Relaxed structures: Au3Ba on amorphous ZrO2

The learned potential PET-MAD made the oxide and the electrode by melting and quenching. DFT then relaxed the atoms toward forces of 0.1 eV/Å.

A periodic stack of oxide and electrode (Au32Ba10O84Zr42), relaxed in r2SCAN:
168
Lattice="10.5 0 0 0 10.5 0 0 0 25.9552" pbc="T T T"
Zr 4.885 6.216 0.102
O 8.781 0.814 0.189
Zr 3.524 2.635 0.222
O 6.752 5.288 0.174
Zr 3.95 9.457 0.193
Zr 1.292 6.025 0.439
Zr 9.48 9.331 0.914
O 8.167 7.603 0.984
Zr 10.228 2.411 1.114
Zr 6.888 1.147 1.181
O 3.54 0.617 1.295
O 0.625 4.306 1.332
O 5.393 2.821 1.429
O 0.414 7.804 1.351
O 5.133 8.081 1.441
O 0.374 0.413 1.515
O 8.156 2.89 1.656
Zr 6.873 4.461 2.017
O 7.74 9.898 1.987
O 4.986 5.631 2.084
O 2.788 2.856 2.241
O 2.79 8.837 2.341
O 2.245 6.122 2.374
Zr 2.046 0.206 2.646
Zr 7.155 8.044 2.607
Zr 4.014 7.225 3.04
O 7.716 5.98 3.077
O 6.057 1.015 3.167
O 0.096 2.589 3.205
Zr 1.507 4.172 3.349
Zr 4.53 2.543 3.421
Zr 0.912 7.603 3.357
O 9.047 8.16 3.58
O 0.12 5.714 3.759
O 6.18 3.861 3.9
O 0.791 9.619 3.913
O 5.662 7.839 4.107
O 8.801 0.732 4.245
O 3.11 1.032 4.185
O 3.404 4.152 4.343
O 2.604 7.387 4.582
Zr 8.928 6.294 4.731
Zr 6.831 0.696 5.046
Zr 9.756 2.403 5.135
Zr 9.745 9.662 5.277
O 5.142 2.088 5.433
O 1.068 3.52 5.397
O 8.878 4.364 5.516
O 10.429 7.598 5.633
O 7.758 9.345 5.716
Zr 6.652 4.014 5.845
O 7.706 2.24 6.023
O 7.19 6.272 5.965
O 5.352 10.015 6.002
Zr 3.632 0.583 6.078
O 10.358 0.84 6.29
Zr 3.054 3.879 6.321
Zr 6.156 8.062 6.311
Zr 2.422 7.612 6.607
O 2.367 9.65 6.614
O 4.363 7.383 6.773
O 4.996 4.409 6.853
O 2.278 5.524 7.111
O 2.872 2.053 7.191
Ba 10.3 5.28 7.875
Ba 1.041 0.608 8.682
Ba 4.666 5.806 9.06
Au 9.345 8.292 9.069
Au 6.69 8.525 9.104
Au 1.492 7.817 9.25
Au 4.01 9 9.637
Au 7.628 3.806 9.78
Au 5.095 2.855 10.393
Au 10.159 3.171 10.448
Au 6.064 0.342 10.542
Au 2.419 3.525 10.47
Au 3.283 0.913 11.285
Au 2.138 6.143 11.457
Au 8.261 9.522 11.544
Au 2.033 8.984 11.673
Ba 9.28 6.287 11.814
Au 0.041 0.856 11.917
Au 6.237 5.107 11.875
Ba 7.53 2.171 12.825
Ba 5.234 8.405 12.823
Au 3.954 5.36 13.42
Au 10.314 8.976 13.351
Ba 1.5 3.375 13.574
Au 2.121 0.121 13.85
Au 1.924 7.157 14.18
Au 6.482 5.435 14.652
Au 4.961 3.111 14.789
Au 9.073 4.35 14.946
Au 8.711 7.39 14.881
Au 8.076 10.068 14.918
Au 5.53 0.476 15.295
Au 9.681 1.686 15.45
Au 3.579 9.042 15.607
Au 6.081 7.983 15.92
Au 2.918 1.564 16.021
Au 0.382 6.033 16.214
Au 1.071 3.425 16.793
Ba 0.519 9.333 16.827
Ba 3.816 5.304 16.924
Au 7.844 5.991 17.082
Ba 7.085 2.564 17.456
O 5.216 3.676 18.844
Zr 10.076 5.716 18.849
O 4.671 6.728 18.882
O 10.421 7.697 19.13
Zr 6.644 7.029 19.416
O 1.318 10.427 19.431
O 10.168 3.732 19.624
O 6.921 8.989 19.607
O 1.742 5.602 19.848
O 5.026 0.852 20.036
O 8.259 5.743 20.052
O 7.599 2.006 20.168
Zr 3.077 0.236 20.415
O 2.76 2.306 20.422
Zr 3.531 6.649 20.504
O 2.713 8.513 20.49
Zr 0.535 8.936 20.473
Zr 4.875 2.973 20.556
Zr 6.946 0.098 20.791
Zr 8.423 3.832 20.907
Zr 1.429 3.873 20.878
O 9.192 9.726 21.023
O 5.577 6.889 21.185
O 6.421 4.169 21.534
O 3.514 4.592 21.463
O 10.228 4.816 21.824
O 5.622 9.659 22.119
O 2.469 0.201 22.29
O 5.538 1.988 22.452
O 0.552 8.363 22.54
O 3.415 6.979 22.656
O 8.579 3.011 22.765
O 1.596 3.428 23.034
Zr 5.546 7.73 23.035
Zr 9.164 9.216 22.995
O 7.658 0.196 23.051
O 7.71 7.796 23.092
Zr 6.319 3.843 23.54
O 10.288 0.496 23.629
Zr 3.16 4.847 23.56
Zr 5.468 0.499 23.763
Zr 10.055 4.62 23.816
O 8.019 5.166 23.814
O 5.161 5.63 23.837
Zr 2.196 8.099 23.822
Zr 1.737 1.002 24.027
O 4.2 9.086 24.06
Zr 8.666 1.618 24.211
O 1.482 6.008 24.163
O 4.367 3.404 24.343
O 3.73 1.047 24.742
O 6.762 2.149 24.827
Zr 8.03 6.853 25.038
O 6.065 7.588 25.047
O 9.318 8.696 24.994
O 1.87 9.718 25.038
O 9.789 3.087 25.118
O 9.895 5.947 25.405
O 1.603 2.178 25.744
O 3.057 7.439 25.72
O 3.138 4.854 25.874
O 5.821 10.435 25.861

A periodic stack of oxide and electrode (Au32Ba10O84Zr42), relaxed in r2SCAN:
168
Lattice="10.5 0 0 0 10.5 0 0 0 26.0029" pbc="T T T"
Zr 6.602 5.664 0.032
O 8.293 7.612 0.016
Zr 1.847 3.738 0.063
O 5.485 7.508 0.056
O 2.917 1.798 0.237
O 7.805 10.203 0.445
Zr 9.223 3.515 0.793
O 0.5 2.537 1.176
O 0.169 5.045 1.204
O 5.79 2.008 1.437
O 2.764 6.982 1.436
O 0.157 10.132 1.526
O 7.851 4.78 1.605
Zr 1.835 8.934 1.587
Zr 8.847 8.941 1.628
O 3.148 3.996 1.699
O 0.015 7.58 1.707
O 5.586 5.583 1.847
Zr 3.58 1.985 2.23
O 8.599 2.082 2.175
O 3.237 10.436 2.242
Zr 10.468 1.276 2.76
Zr 3.713 5.808 2.795
O 7.764 7.519 2.79
Zr 6.863 1.329 3.178
Zr 0.234 6.094 3.237
O 5.942 9.967 3.153
O 8.537 10.103 3.345
Zr 7.047 5.429 3.391
O 1.841 1.995 3.456
O 2.244 8.476 3.536
O 1.981 5.44 3.845
O 4.674 7.498 3.765
O 4.823 1.848 3.876
Zr 4.107 9.495 3.959
O 9.144 5.262 4.104
O 6.997 3.386 4.205
O 5.03 5.1 4.297
O 0.505 10.382 4.287
Zr 7.083 8.648 4.376
O 9.854 2.024 4.723
O 10.492 7.445 4.793
O 7.317 0.877 5.137
O 7.014 6.62 5.187
Zr 5.009 3.359 5.364
O 2.937 10.372 5.396
Zr 9.3 0.046 5.547
Zr 1.596 1.494 5.483
Zr 1.493 8.711 5.463
O 5.45 8.948 5.628
O 3.103 2.884 5.705
Zr 8.208 2.828 5.892
Zr 4.828 6.833 5.884
O 8.431 8.767 5.894
O 2.963 7.474 6.066
Zr 9.156 6.372 6.179
O 4.284 4.964 6.7
O 0.463 5.606 6.661
O 0.53 10.117 6.69
O 6.236 2.764 6.798
Zr 2.122 4.51 6.785
O 0.957 2.864 6.9
O 8.432 4.554 6.852
O 8.823 1.343 7.146
Ba 6.178 0.136 7.633
Au 5.892 7.546 8.655
Au 8.625 7.252 8.817
Ba 9.95 3.669 8.943
Ba 5.894 4.322 8.889
Ba 10.392 10.039 9.212
Au 3.185 7.537 9.295
Au 3.206 10.269 9.276
Au 2.664 4.741 9.53
Au 0.667 6.864 10.08
Au 2.454 2.148 10.502
Au 7.316 9.288 10.46
Au 5.106 1.431 10.814
Au 7.832 1.562 10.861
Au 8.957 5.785 11.335
Au 0.034 1.677 11.642
Au 4.327 3.998 11.891
Ba 5.822 6.919 12.121
Au 7.183 3.946 12.216
Ba 2.735 9.769 12.444
Au 0.029 7.875 12.553
Au 8.907 10.11 12.708
Ba 1.197 4.574 12.919
Au 6.083 10.138 12.859
Au 6.921 2.039 14.506
Au 4.158 2.969 14.543
Au 8.651 4.246 14.651
Au 9.674 1.695 14.779
Au 4.16 5.587 14.772
Au 1.87 1.332 14.916
Au 1.868 7.272 14.88
Au 4.633 8.229 14.93
Au 0.156 9.542 14.896
Au 4.62 0.395 15.028
Au 6.914 6.37 15.093
Au 9.664 6.772 15.067
Ba 7.645 9.466 16.257
Au 2.414 9.538 16.723
Ba 1.314 4.043 16.93
Ba 6.172 3.922 17.226
Au 3.308 6.844 17.284
Au 3.499 1.555 17.359
O 5.379 9.182 18.629
O 8.483 9.04 18.925
O 0.4 5.194 19.067
Zr 3.471 9.087 19.407
O 5.372 3.27 19.529
O 2.802 4.225 19.505
O 1.384 8.118 19.461
O 7.88 4.133 19.612
Zr 2.186 6.111 19.747
Zr 3.569 2.49 19.972
Zr 6.774 9.148 20.001
Zr 10.124 8.828 20.136
O 2.8 0.336 20.251
Zr 9.489 4.906 20.401
O 10.17 0.317 20.643
O 3.631 7.319 20.645
O 9.482 6.89 20.724
O 6.934 0.448 20.967
O 6.605 7.39 21.045
Zr 6.482 3.715 21.118
O 4.888 9.414 21.209
O 2.035 2.536 21.541
Zr 1.467 0.548 21.907
O 4.882 2.342 21.851
O 1.558 5.723 21.877
O 8.634 9.041 21.851
O 10.045 3.708 21.968
O 0.992 8.961 21.993
Zr 8.734 0.593 22.224
O 5.215 4.952 22.242
O 7.931 5.063 22.152
Zr 4.923 7.606 22.274
O 7.641 2.467 22.419
Zr 8.223 7.082 22.431
Zr 5.489 0.46 22.5
Zr 1.378 3.933 22.801
O 10.416 1.136 23.114
O 3.03 0.342 23.2
Zr 1.248 7.448 23.185
O 3.267 7.277 23.507
O 9.895 6.577 23.56
O 7.246 0.108 23.747
Zr 8.752 3.722 23.693
O 6.694 7.211 23.739
O 5.075 9.214 23.686
Zr 4.817 3.751 23.814
O 2.844 3.479 24.176
O 5.14 1.686 24.324
O 0.212 3.702 24.56
O 6.575 3.799 24.866
Zr 3.638 0.276 25.102
O 0.815 8.078 25.068
Zr 6.639 8.894 25.138
O 4.623 5.284 25.225
O 1.781 5.697 25.216
O 8.56 2.315 25.281
O 8.647 5.095 25.283
Zr 3.509 6.985 25.519
Zr 6.707 1.473 25.699
Zr 10.204 6.526 25.741
O 2.996 9.059 25.908
O 5.417 10.32 25.95

A periodic stack of oxide and electrode (Au32Ba10O84Zr42), relaxed in r2SCAN:
168
Lattice="10.5 0 0 0 10.5 0 0 0 26.3575" pbc="T T T"
O 2.815 2.596 0.076
Zr 7.579 9.707 0.119
Zr 4.091 4.264 0.305
O 5.793 5.494 0.348
O 1.788 8.304 0.387
Zr 7.491 2.327 0.454
O 9.254 3.672 0.519
O 2.693 5.639 0.845
O 0.847 1.213 0.853
O 9.624 9.006 0.907
O 8.674 0.809 1.065
O 3.257 0.161 1.227
O 6.108 0.462 1.209
Zr 6.066 7.091 1.596
O 8.094 6.014 1.676
O 4.657 8.501 1.742
O 1.117 3.598 1.854
O 7.264 8.723 2.143
Zr 2.479 1.953 2.202
O 7.15 3.282 2.22
Zr 2.449 8.97 2.215
O 0.112 6 2.271
Zr 10.195 0.223 2.355
O 3.932 3.719 2.397
Zr 9.3 7.592 2.37
Zr 9.433 4.084 2.655
Zr 2.037 5.159 2.983
Zr 5.544 9.979 3.084
O 1.708 0.274 3.184
O 2.619 7.108 3.206
O 0.456 8.682 3.155
O 4.263 1.264 3.372
O 9.901 2.217 3.363
Zr 5.672 2.814 3.498
O 5.841 6.426 3.452
O 6.686 1.085 3.949
O 3.805 9.298 4.081
O 9.154 10.127 4.051
O 2.164 2.522 4.345
O 0.393 4.556 4.292
O 8.364 4.515 4.353
O 8.741 7.374 4.4
O 2.955 5.274 4.928
O 6.478 9.178 4.859
Zr 2.774 0.491 5.061
Zr 6.575 7.137 5.102
Zr 3.028 7.412 5.179
O 5.724 3.562 5.336
Zr 0.1 9.06 5.265
Zr 7.883 0.157 5.379
Zr 0.185 2.64 5.376
Zr 9.675 5.808 5.435
O 0.699 0.659 5.705
O 0.756 7.079 5.65
O 2.118 9.14 5.925
O 8.539 1.994 6.007
O 4.801 7.196 6.11
Zr 3.345 3.605 6.164
O 3.807 1.534 6.386
Zr 7.565 3.776 6.394
O 7.533 5.916 6.437
O 9.082 9.421 6.546
O 9.612 4.238 6.697
O 1.497 3.233 6.83
O 4.014 4.208 7.856
Ba 5.476 6.178 8.719
Ba 10.255 10.238 8.797
Ba 4.445 1.783 9.027
Ba 0.466 4.214 9.133
Au 7.424 3.395 9.154
Au 0.221 7.348 10.282
Au 7.644 0.846 10.528
Au 7.977 8.643 10.662
Au 2.56 9.205 10.666
Au 1.694 1.323 10.889
Au 8.26 5.971 10.992
Au 5.059 8.243 11.557
Au 8.541 3.329 11.784
Au 5.894 2.818 11.89
Au 3.322 3.482 11.948
Au 5.437 5.541 11.938
Au 4.461 0.403 12.039
Au 0.154 9.525 12.106
Au 0.665 3.363 12.429
Ba 2.301 6.738 12.896
Ba 7.532 10.251 13.576
Au 7.56 5.856 13.882
Au 9.812 7.615 13.998
Au 2.376 1.619 14.182
Au 5.256 7.484 14.367
Au 10.114 4.802 14.571
Au 7.604 3.06 14.698
Au 5.096 4.555 14.806
Au 3.668 9.671 14.798
Au 0.856 9.821 14.829
Au 5.09 1.728 14.923
Au 10.175 1.931 14.881
Au 2.329 4.418 15.198
Au 7.704 7.905 15.832
Au 8.284 5.031 16.721
Au 5.215 9.967 17.121
Ba 0.268 7.35 17.159
Au 10.051 0.151 17.371
Ba 2.533 1.495 17.433
Ba 5.514 6.472 17.609
Ba 7.274 1.982 17.843
Au 7.734 9.129 18.295
O 1.549 6.455 19.28
O 4.159 4.677 19.547
O 2.465 10.16 19.568
O 4.772 1.584 19.722
O 4.335 7.844 19.702
Zr 4.538 9.92 19.892
O 6.955 3.599 19.983
O 10.141 8.513 20.103
O 0.699 1.88 20.262
Zr 3.27 6.339 20.363
Zr 0.689 10.315 20.387
O 9.753 4.954 20.613
Zr 5.02 3.276 20.672
Zr 0.334 6.742 20.878
Zr 8.121 8.771 21.095
O 6.193 9.62 21.1
O 7.045 6.548 21.199
Zr 7.877 4.606 21.347
Zr 0.361 3.364 21.463
O 2.011 7.687 21.617
O 1.625 5.071 21.652
O 9.075 10.385 21.867
O 3.919 10.357 22.029
O 4.18 5.765 22.147
O 9.422 7.34 22.286
O 1.372 10.336 22.304
O 3.927 2.894 22.361
O 9.087 3.01 22.37
O 6.259 4.218 22.499
O 6.763 1.404 22.763
Zr 5.944 6.66 22.878
O 1.532 2.835 23.037
Zr 2.73 1.166 23.092
O 7.224 8.546 23.114
Zr 5.673 10.032 23.142
O 4.581 8.188 23.291
Zr 2.788 4.635 23.354
Zr 2.494 8.531 23.355
Zr 8.767 1.106 23.513
Zr 5.861 2.855 24.034
O 7.533 6.096 24.021
O 4.555 1.204 24.168
O 2.613 6.605 24.218
Zr 8.983 7.761 24.207
O 0.66 8.212 24.416
O 4.378 4.302 24.6
O 2.503 10.284 24.706
O 10.329 1.597 24.793
O 9.07 9.734 24.833
O 1.421 4.518 25.031
O 7.405 1.097 25.128
O 7.386 3.684 25.139
O 5.708 9.66 25.308
O 9.776 6.277 25.514
Zr 1.337 6.54 25.78
Zr 0.606 9.934 25.914
Zr 7.924 5.467 26.001
O 7.492 7.674 26.04
Zr 0.664 2.937 26.114
Zr 4.553 0.582 26.158
O 5.409 2.54 26.283

A periodic stack of oxide and electrode (Au32Ba10O84Zr42), relaxed in r2SCAN:
168
Lattice="10.5 0 0 0 10.5 0 0 0 26.8549" pbc="T T T"
Zr 7.467 8.581 0.02
O 6.075 3.976 0.104
Zr 7.827 5.2 0.19
O 8.243 10.483 0.214
O 8.684 3.086 0.347
Zr 4.536 5.705 0.444
O 2.39 5.879 0.36
Zr 7.005 1.693 0.481
O 0.034 1.389 1.041
O 8.654 7.115 0.98
O 4.086 7.757 1.129
O 0.712 3.827 1.4
O 2.743 10.498 1.379
O 10.436 9.248 1.469
O 5.305 1.572 1.698
O 3.741 4.265 1.776
O 5.895 6.026 2.024
O 6.636 8.85 2.015
O 0.577 6.718 2.053
O 8.251 4.646 2.219
Zr 9.449 2.974 2.345
Zr 1.886 5.156 2.261
Zr 1.173 0.338 2.473
O 7.848 1.748 2.564
Zr 5.045 7.806 2.881
Zr 6.603 0.175 2.985
Zr 4.209 2.605 2.952
Zr 9.898 8.043 3.072
O 2.441 1.721 3.538
Zr 7.037 5.36 3.628
O 3.159 6.921 3.63
O 10.354 1.617 3.728
O 4.717 9.538 3.789
O 10.437 4.218 3.856
O 0.904 9.365 3.895
O 5.493 3.979 3.994
O 8.43 6.863 4.111
O 8.547 9.561 4.093
O 2.715 4.218 4.2
O 5.35 1.496 4.411
O 5.698 6.7 4.619
Zr 1.156 2.909 4.896
O 0.331 7.096 4.886
Zr 2.186 8.016 5.058
O 7.858 4.337 5.232
Zr 4.118 5.425 5.165
Zr 9.479 0.546 5.381
Zr 9.707 5.431 5.539
Zr 6.219 2.85 5.742
Zr 4.895 10.313 5.734
Zr 7.969 8.225 5.809
O 7.977 1.64 5.921
O 3.034 9.539 6.104
O 0.654 1.405 6.195
O 2.909 6.565 6.277
O 0.628 4.316 6.357
O 4.88 4.226 6.534
O 6.308 9.089 6.47
O 9.188 9.541 6.689
O 8.629 6.608 6.827
O 5.4 1.385 6.916
Ba 7.351 0.376 8.435
Ba 1.592 0.211 8.492
Ba 2.545 5.041 8.477
Ba 8.142 5.751 9.458
Au 10.211 3.006 10.021
Au 4.475 1.508 10.081
Au 10.118 8.477 10.152
Au 4.708 9.371 10.171
Au 2.305 7.831 10.29
Au 5.157 4.081 10.399
Au 4.962 6.732 10.396
Au 7.547 2.722 10.764
Au 7.361 8.652 10.86
Au 9.289 0.502 11.071
Au 2.226 2.901 11.067
Au 0.666 5.594 11.319
Au 8.888 6.657 12.518
Au 6.919 4.602 12.833
Ba 5.641 0.771 12.988
Ba 1.089 9.229 12.998
Ba 3.559 5.217 13.08
Au 6.184 7.495 13.105
Ba 9.909 3.164 13.309
Au 8.389 9.51 13.325
Au 2.576 1.898 13.624
Au 4.274 8.262 14.956
Au 7.084 3.487 15.533
Au 9.046 0.54 15.62
Au 8.989 5.559 15.62
Au 6.362 6.098 15.68
Au 9.659 8.257 15.689
Au 6.943 8.78 15.657
Au 3.81 0.359 15.892
Au 4.393 3.028 15.867
Au 1.622 3.552 15.922
Au 1.099 6.14 15.873
Au 1.161 0.883 15.998
Au 1.818 8.733 16.067
Au 6.462 0.922 16.158
Au 3.743 5.741 16.217
Ba 9.386 3.023 17.988
Ba 4.96 8.509 18.291
O 7.732 2.034 19.807
O 0.668 9.7 20.127
O 0.495 2.716 20.212
O 5.665 6.908 20.223
O 8.02 5.262 20.429
O 5.787 10.117 20.423
O 3.139 1.085 20.599
O 0.474 6.276 20.707
O 3.239 7.946 20.652
Zr 7.684 0.318 20.945
O 5.26 3.952 20.957
Zr 0.979 0.961 21.126
Zr 7.287 3.484 21.138
O 2.724 4.558 21.127
Zr 1.178 8.139 21.141
Zr 4.172 6.133 21.342
Zr 7.372 6.849 21.341
Zr 0.642 4.423 21.37
O 8.245 8.698 21.463
Zr 3.754 2.79 21.636
Zr 4.148 9.979 21.562
O 9.605 0.722 21.926
O 9.153 3.815 22.309
O 2.208 9.686 22.383
O 1.829 2.148 22.648
O 5.786 6.246 22.688
O 4.48 1.101 22.85
O 7.216 0.108 23.01
O 0.282 8.345 23.038
O 6.726 3.088 23.108
O 3.075 6.755 23.071
O 8.456 6.73 23.197
O 4.893 8.961 23.23
O 0.855 4.87 23.329
Zr 8.473 1.814 23.469
Zr 8.836 8.918 23.498
O 3.824 3.634 23.553
Zr 9.323 5.052 24.034
Zr 2.21 8.52 24.143
Zr 5.49 7.283 24.434
O 9.404 0.116 24.516
Zr 5.625 0.178 24.454
Zr 2.741 1.842 24.497
Zr 2.481 5.313 24.567
O 9.652 3.053 24.694
O 7.01 8.693 24.743
Zr 5.726 3.567 24.788
O 3.279 10.297 24.91
O 7.512 4.823 25
O 1.21 6.797 25
O 7.035 1.671 25.218
O 4.551 5.343 25.229
O 4.595 1.94 25.394
O 3.774 7.785 25.396
O 2.044 3.575 25.544
O 1.065 1.241 25.584
O 9.391 8.375 25.774
O 9.845 5.346 26.155
O 1.437 8.966 26.164
Zr 0.246 2.982 26.356
O 6.324 6.812 26.412
O 5.536 9.931 26.447
Zr 10.239 10.306 26.354
Zr 0.278 7.16 26.823
Zr 3.593 9.401 26.824

A periodic stack of oxide and electrode (Au32Ba10O84Zr42), relaxed in r2SCAN:
168
Lattice="10.5 0 0 0 10.5 0 0 0 26.5004" pbc="T T T"
Zr 2.081 2.932 0.1
Zr 2.015 8.208 0.203
Zr 9.678 0.081 0.428
Zr 9.651 5.735 0.538
Zr 7.284 3.302 0.615
O 5.714 10.18 0.787
O 3.372 1.46 0.881
O 0.728 1.655 1.047
O 3.245 4.319 0.995
O 0.887 6.753 1.058
O 3.539 6.833 1.057
O 0.71 4.248 1.224
O 8.551 1.621 1.379
O 6.127 7.494 1.54
O 8.172 9.472 1.508
O 5.854 4.712 1.699
O 2.894 9.323 1.653
O 6.155 2.203 2.037
O 8.501 4.479 1.98
O 8.984 6.931 2.093
O 0.201 9.842 2.139
Zr 2.135 5.51 2.277
Zr 6.88 0.327 2.412
Zr 2.132 0.616 2.384
Zr 9.964 2.905 2.397
Zr 4.363 8.128 2.511
Zr 7.18 6.144 2.816
Zr 9.384 8.663 3.332
Zr 5.288 3.418 3.429
O 3.508 1.972 3.501
O 2.737 7.159 3.479
O 5.259 9.838 3.454
O 0.886 1.879 3.606
O 0.84 4.608 3.757
O 3.594 4.611 3.789
O 8.851 2.312 3.953
O 5.376 7.1 4.006
O 7.821 9.971 4.075
O 2.505 10.201 4.197
O 6.603 4.75 4.316
O 7.877 7.401 4.282
O 0.193 7.397 4.416
O 5.842 1.927 4.742
Zr 2.179 3.11 4.884
O 10.352 9.802 4.918
Zr 4.158 0.566 5.046
Zr 6.394 8.667 5.047
Zr 9.922 1.257 5.223
Zr 3.663 6.313 5.28
Zr 1.655 8.679 5.351
Zr 0.398 5.737 5.503
O 3.83 8.437 5.66
O 2.279 4.834 6.024
O 3.434 2.099 6.134
O 0.527 2.715 6.066
O 5.719 10.313 6.209
O 9.094 5.368 6.281
Zr 7.052 5.584 6.394
Zr 6.705 1.674 6.659
O 4.959 5.858 6.72
O 6.92 7.757 6.729
O 8.592 1.137 6.765
O 6.778 3.619 6.974
Au 1.289 7.156 7.816
Au 1.532 10.146 7.85
Ba 9.572 3.453 8.2
Ba 4.043 3.961 8.233
Ba 4.634 8.526 8.2
Ba 8.97 8.863 8.271
Au 5.766 1.166 9.236
Au 7.521 5.858 9.251
Au 10.445 6.144 10.029
Au 0.58 1.027 10.199
Au 8.315 1.138 10.34
Au 2.691 6.431 10.318
Au 3.316 1.532 10.594
Au 1.515 3.813 10.711
Au 5.374 6.641 10.954
Au 6.621 9.343 11.006
Au 8.374 7.036 11.628
Au 5.929 1.447 11.977
Au 0.55 6.977 12.637
Ba 3.512 9.322 12.642
Ba 9.189 3.945 12.658
Au 1.472 1.758 12.787
Ba 4.097 4.183 12.945
Ba 9.354 9.931 12.942
Au 6.393 7.781 13.342
Au 5.842 1.45 14.695
Au 2.259 6.817 14.742
Au 3.184 1.592 15.193
Au 9.859 6.758 15.3
Au 0.501 1.548 15.437
Au 4.661 8.149 15.634
Au 8.334 1.418 15.706
Au 6.901 3.867 15.691
Au 7.101 6.538 15.68
Au 7.189 9.323 15.716
Au 9.733 4.029 15.791
Au 2.03 4.154 15.754
Au 2.283 9.489 15.835
Au 4.501 5.345 15.883
Au 9.982 9.49 15.968
Ba 5.042 0.472 17.948
Ba 1.282 6.89 17.892
O 2.971 0.301 19.685
O 10.135 7.069 19.946
O 2.975 7.492 19.867
O 6.763 1.529 20.017
O 1.472 4.915 20.022
O 10.239 1.99 20.213
O 4.751 4.989 20.385
O 8.408 4.318 20.506
O 6.913 7.088 20.642
O 5.15 9.896 20.717
Zr 1.515 1.258 20.765
Zr 8.37 2.289 20.899
Zr 10.174 5.313 20.946
Zr 3.006 5.753 20.929
Zr 3.196 9.142 20.928
O 1.081 9.739 20.913
Zr 6.529 5.216 21.131
O 3.366 2.236 21.433
Zr 10.196 8.355 21.497
O 8.51 9.415 21.499
Zr 5.383 1.358 21.597
Zr 6.532 8.663 21.739
O 6.454 3.126 21.987
O 1.359 6.855 22.09
O 4.552 7.844 22.24
O 9.262 6.586 22.431
O 6.67 0.219 22.65
O 0.185 4.273 22.641
O 1.3 1.566 22.826
O 8.889 1.747 22.804
O 2.905 4.848 22.789
O 2.833 9.661 22.937
O 6.286 5.564 23.091
Zr 2.908 2.864 23.357
O 10.359 9.394 23.368
O 4.775 1.951 23.598
O 7.349 8.2 23.646
Zr 8.534 10.341 23.562
O 8.183 4.115 23.8
Zr 1.283 5.774 23.803
Zr 6.118 3.595 24.068
Zr 8.088 6.27 24.102
Zr 9.847 3.105 24.226
Zr 4.093 8.31 24.163
Zr 1.407 10.46 24.287
O 1.393 3.774 24.822
O 5.459 9.693 24.811
O 2.478 7.09 24.909
O 10.161 1.137 25.007
O 2.695 1.584 25.026
O 4.263 4.146 24.979
O 10.114 5.861 24.963
O 5.28 7.202 25.463
O 3.052 9.609 25.477
O 8.184 9.999 25.528
O 6.311 2.141 25.682
Zr 4.65 0.779 25.786
O 6.666 4.791 25.761
O 8.159 7.017 26.04
O 0.56 9.375 25.955
O 9.153 3.631 26.179
Zr 6.784 8.603 26.225
Zr 4.804 5.453 26.476
